Relaxed structures: Pnma PtSi(100) on P4/mmm Ba2Nb5O9(001)

5 cells of PtSi(100) on 6 of Ba2Nb5O9(001), with [001] along [110]; the film is strained by −0.6% and −1.9% in the plane and +1.6% along its normal. The learned potential PET-MAD placed the film on the substrate, for up to three pairs of terminations. DFT then relaxed up to 6 Å on each side of the interface, with the rest of the substrate held and the rest of the film rigid, and the same atoms of each slab alone.

The strained slab of Pnma PtSi(100) alone (50 Pt and 50 Si atoms), relaxed in r2SCAN+rVV10:
100
Lattice="4.1681 4.1681 0 -12.5041 12.5041 0 0 0 26.88" pbc="T T F"
Si 2.193 3.827 6.819
Si -0.308 6.33 6.817
Si -2.809 8.829 6.816
Si -5.308 11.33 6.817
Si -7.812 13.828 6.821
Pt -0.002 4.134 7.672
Pt -2.502 6.634 7.671
Pt -5.005 9.134 7.671
Pt -7.504 11.632 7.672
Pt -10.008 14.136 7.675
Pt -0.439 1.197 7.854
Pt -2.94 3.7 7.853
Pt -5.44 6.199 7.852
Pt -7.94 8.697 7.855
Pt -10.44 11.199 7.854
Si 1.575 5.714 8.675
Si -0.927 8.213 8.675
Si -3.427 10.71 8.676
Si -5.928 13.212 8.675
Si -8.427 15.716 8.677
Si 0.817 2.456 9.499
Si -1.685 4.958 9.499
Si -4.187 7.459 9.498
Si -6.686 9.96 9.499
Si -9.186 12.46 9.498
Pt 0.526 4.669 10.586
Pt -1.977 7.17 10.586
Pt -4.476 9.672 10.589
Pt -6.976 12.174 10.589
Pt -9.476 14.673 10.588
Pt -0.793 0.853 10.688
Pt -3.294 3.353 10.687
Pt -5.795 5.853 10.686
Pt -8.294 8.355 10.688
Pt -10.796 10.857 10.688
Si -1.09 3.057 11.547
Si -3.59 5.556 11.547
Si -6.09 8.056 11.547
Si -8.591 10.559 11.546
Si -11.093 13.06 11.547
Si 2.207 3.84 12.43
Si -0.294 6.34 12.43
Si -2.794 8.841 12.43
Si -5.295 11.342 12.43
Si -7.796 13.843 12.43
Pt 0.005 4.146 13.402
Pt -2.496 6.646 13.402
Pt -4.997 9.147 13.402
Pt -7.498 11.648 13.402
Pt -9.999 14.149 13.402
Pt -0.347 1.288 13.468
Pt -2.848 3.789 13.468
Pt -5.349 6.29 13.468
Pt -7.85 8.791 13.468
Pt -10.351 11.292 13.468
Si 1.617 5.762 14.437
Si -0.884 8.263 14.437
Si -3.385 10.763 14.437
Si -5.886 13.264 14.437
Si -8.387 15.765 14.437
Si 0.749 2.401 15.32
Si -1.752 4.902 15.32
Si -4.253 7.403 15.32
Si -6.754 9.904 15.32
Si -9.255 12.405 15.32
Pt 0.454 4.612 16.211
Pt -2.047 7.112 16.211
Pt -4.548 9.613 16.211
Pt -7.048 12.114 16.211
Pt -9.549 14.615 16.211
Pt 3.308 4.965 16.297
Pt 0.807 7.466 16.297
Pt -1.694 9.967 16.297
Pt -4.195 12.468 16.297
Pt -6.695 14.968 16.297
Si -1.151 3.006 17.355
Si -3.651 5.507 17.355
Si -6.152 8.008 17.355
Si -8.653 10.508 17.355
Si -11.154 13.009 17.355
Si 2.217 3.869 18.198
Si -0.284 6.37 18.198
Si -2.785 8.87 18.198
Si -5.286 11.371 18.198
Si -7.787 13.872 18.198
Pt 0.061 4.215 19.061
Pt -2.44 6.716 19.061
Pt -4.941 9.217 19.061
Pt -7.441 11.718 19.061
Pt -9.942 14.218 19.061
Pt -0.371 1.287 19.18
Pt -2.872 3.787 19.18
Pt -5.373 6.288 19.18
Pt -7.874 8.789 19.18
Pt -10.374 11.29 19.18
Si 1.616 5.772 20.021
Si -0.884 8.273 20.021
Si -3.385 10.774 20.021
Si -5.886 13.275 20.021
Si -8.387 15.775 20.021

The interface (12 Ba, 30 Nb, 54 O, 50 Pt and 50 Si atoms), relaxed in r2SCAN+rVV10:
196
Lattice="4.1681 4.1681 0 -12.5041 12.5041 0 0 0 40.32" pbc="T T F"
O 0.001 2.089 7.094
O -2.086 4.17 7.092
O 2.082 4.17 7.092
O -4.167 6.257 7.094
O 0.001 6.257 7.094
O -6.254 8.338 7.092
O -2.086 8.338 7.092
O -8.335 10.425 7.094
O -4.167 10.425 7.094
O -10.422 12.506 7.092
O -6.254 12.506 7.092
O -8.335 14.593 7.094
Nb -2.078 2.091 7.209
Nb 2.091 2.091 7.209
Nb -6.245 6.259 7.209
Nb -2.078 6.259 7.209
Nb -10.414 10.427 7.209
Nb -6.245 10.427 7.209
Nb 0.001 2.083 9.148
Nb -2.081 4.161 9.149
Nb 2.087 4.161 9.149
Nb -4.167 6.251 9.148
Nb 0.001 6.251 9.148
Nb -6.249 8.329 9.149
Nb -2.081 8.329 9.149
Nb -8.335 10.419 9.148
Nb -4.167 10.419 9.148
Nb -10.417 12.497 9.149
Nb -6.249 12.497 9.149
Nb -8.335 14.588 9.148
O -4.166 4.167 9.255
O 0.002 4.167 9.255
O -8.334 8.335 9.255
O -4.166 8.335 9.255
O -12.502 12.503 9.255
O -8.334 12.503 9.255
Nb -2.082 2.085 11.207
Nb 2.086 2.085 11.207
Nb -6.25 6.253 11.207
Nb -2.082 6.253 11.207
Nb -10.418 10.421 11.207
Nb -6.25 10.421 11.207
O 0 2.084 11.319
O -2.084 4.168 11.319
O 2.084 4.168 11.319
O -4.168 6.252 11.319
O 0 6.252 11.319
O -6.252 8.336 11.319
O -2.084 8.336 11.319
O -8.336 10.42 11.319
O -4.168 10.42 11.319
O -10.42 12.504 11.319
O -6.252 12.504 11.319
O -8.336 14.588 11.319
Ba -4.164 12.498 13.241
O 2.088 2.095 13.332
Ba 0.008 4.146 13.288
O 2.064 6.245 13.325
O -2.088 6.274 13.312
Ba -4.162 8.313 13.274
Ba 0.02 8.314 13.252
O -6.244 10.435 13.297
O -2.103 10.42 13.302
Ba -8.338 12.49 13.282
O -6.268 14.585 13.314
Ba -8.331 16.665 13.266
O -4.19 6.221 15.249
O -6.245 8.339 15.237
O -8.327 10.389 15.234
O -0.015 2.048 15.282
O -2.082 4.179 15.255
Nb -2.053 6.207 15.34
O -0.018 6.234 15.32
O -2.066 8.34 15.308
Nb -6.236 10.391 15.317
O -4.173 10.403 15.286
Nb -2.071 10.369 15.308
O -10.418 12.487 15.286
O -6.235 12.492 15.29
Nb -6.251 14.554 15.337
O 2.102 4.162 15.353
Nb 2.108 6.199 15.362
Nb -10.402 14.554 15.372
O -8.332 14.569 15.356
O 1.971 2.026 17.225
O -2.094 2.222 17.21
O -2.206 6.23 17.2
O -6.246 6.36 17.181
Ba -8.264 8.316 17.244
O -10.287 10.42 17.202
O -6.322 10.383 17.19
Ba -4.157 4.218 17.323
Ba -12.396 12.456 17.447
Ba -0.07 4.034 17.703
Ba -4.27 8.201 17.659
Ba -8.35 12.306 17.686
Si 2.444 4.586 20.115
Si -2.453 9.625 20.089
Si -7.518 14.602 20.103
Si -0.049 7 20.188
Si -5.104 12.027 20.211
Pt -2.265 7.406 20.896
Pt -4.678 9.82 20.9
Pt -9.739 14.866 20.891
Pt -0.153 1.95 21.044
Pt 0.257 4.819 20.989
Pt -7.293 12.393 20.96
Pt -2.647 4.418 21.067
Pt -5.122 6.956 21.071
Pt -7.685 9.45 21.062
Pt -10.168 11.979 21.053
Si -3.134 11.463 21.946
Si -8.177 16.453 21.934
Si 1.869 6.438 21.977
Si -0.635 8.945 21.956
Si -5.666 13.986 21.962
Si -1.45 5.665 22.749
Si -6.439 10.658 22.731
Si 1.071 3.139 22.765
Si -3.923 8.172 22.778
Si -8.953 13.176 22.771
Pt -1.726 7.864 23.833
Pt -4.24 10.374 23.823
Pt -6.735 12.861 23.841
Pt -9.232 15.373 23.838
Pt -0.547 1.547 23.907
Pt -3.049 4.052 23.913
Pt 0.762 5.359 23.855
Pt -5.547 6.557 23.907
Pt -8.046 9.054 23.91
Pt -10.548 11.551 23.906
Si -0.851 3.745 24.801
Si -3.345 6.252 24.797
Si -5.85 8.759 24.795
Si -8.349 11.25 24.797
Si -10.849 13.754 24.796
Si 2.454 4.548 25.663
Si -0.047 7.048 25.663
Si -2.547 9.549 25.663
Si -5.048 12.05 25.663
Si -7.549 14.551 25.663
Pt 0.252 4.854 26.636
Pt -2.249 7.354 26.636
Pt -4.75 9.855 26.636
Pt -7.251 12.356 26.636
Pt -9.752 14.857 26.636
Pt -0.1 1.996 26.702
Pt -2.601 4.497 26.702
Pt -5.102 6.998 26.702
Pt -7.603 9.499 26.702
Pt -10.104 11.999 26.702
Si 1.864 6.47 27.671
Si -0.637 8.97 27.671
Si -3.138 11.471 27.671
Si -5.639 13.972 27.671
Si -8.14 16.473 27.671
Si 0.996 3.109 28.554
Si -1.505 5.61 28.554
Si -4.006 8.111 28.554
Si -6.507 10.611 28.554
Si -9.008 13.112 28.554
Pt 0.701 5.319 29.445
Pt -1.8 7.82 29.445
Pt -4.301 10.321 29.445
Pt -6.801 12.822 29.445
Pt -9.302 15.323 29.445
Pt -0.613 1.505 29.531
Pt -3.114 4.006 29.531
Pt -5.615 6.507 29.531
Pt -8.116 9.008 29.531
Pt -10.617 11.508 29.531
Si -0.903 3.714 30.589
Si -3.404 6.215 30.589
Si -5.905 8.716 30.589
Si -8.406 11.216 30.589
Si -10.907 13.717 30.589
Si 2.464 4.577 31.432
Si -0.037 7.077 31.432
Si -2.538 9.578 31.432
Si -5.039 12.079 31.432
Si -7.54 14.58 31.432
Pt 0.308 4.923 32.295
Pt -2.193 7.424 32.295
Pt -4.694 9.925 32.295
Pt -7.194 12.425 32.295
Pt -9.695 14.926 32.295
Pt -0.124 1.994 32.414
Pt -2.625 4.495 32.414
Pt -5.126 6.996 32.414
Pt -7.627 9.497 32.414
Pt -10.127 11.998 32.414
Si -2.305 2.312 33.255
Si -4.805 4.813 33.255
Si -7.306 7.314 33.255
Si -9.807 9.814 33.255
Si -12.308 12.315 33.255
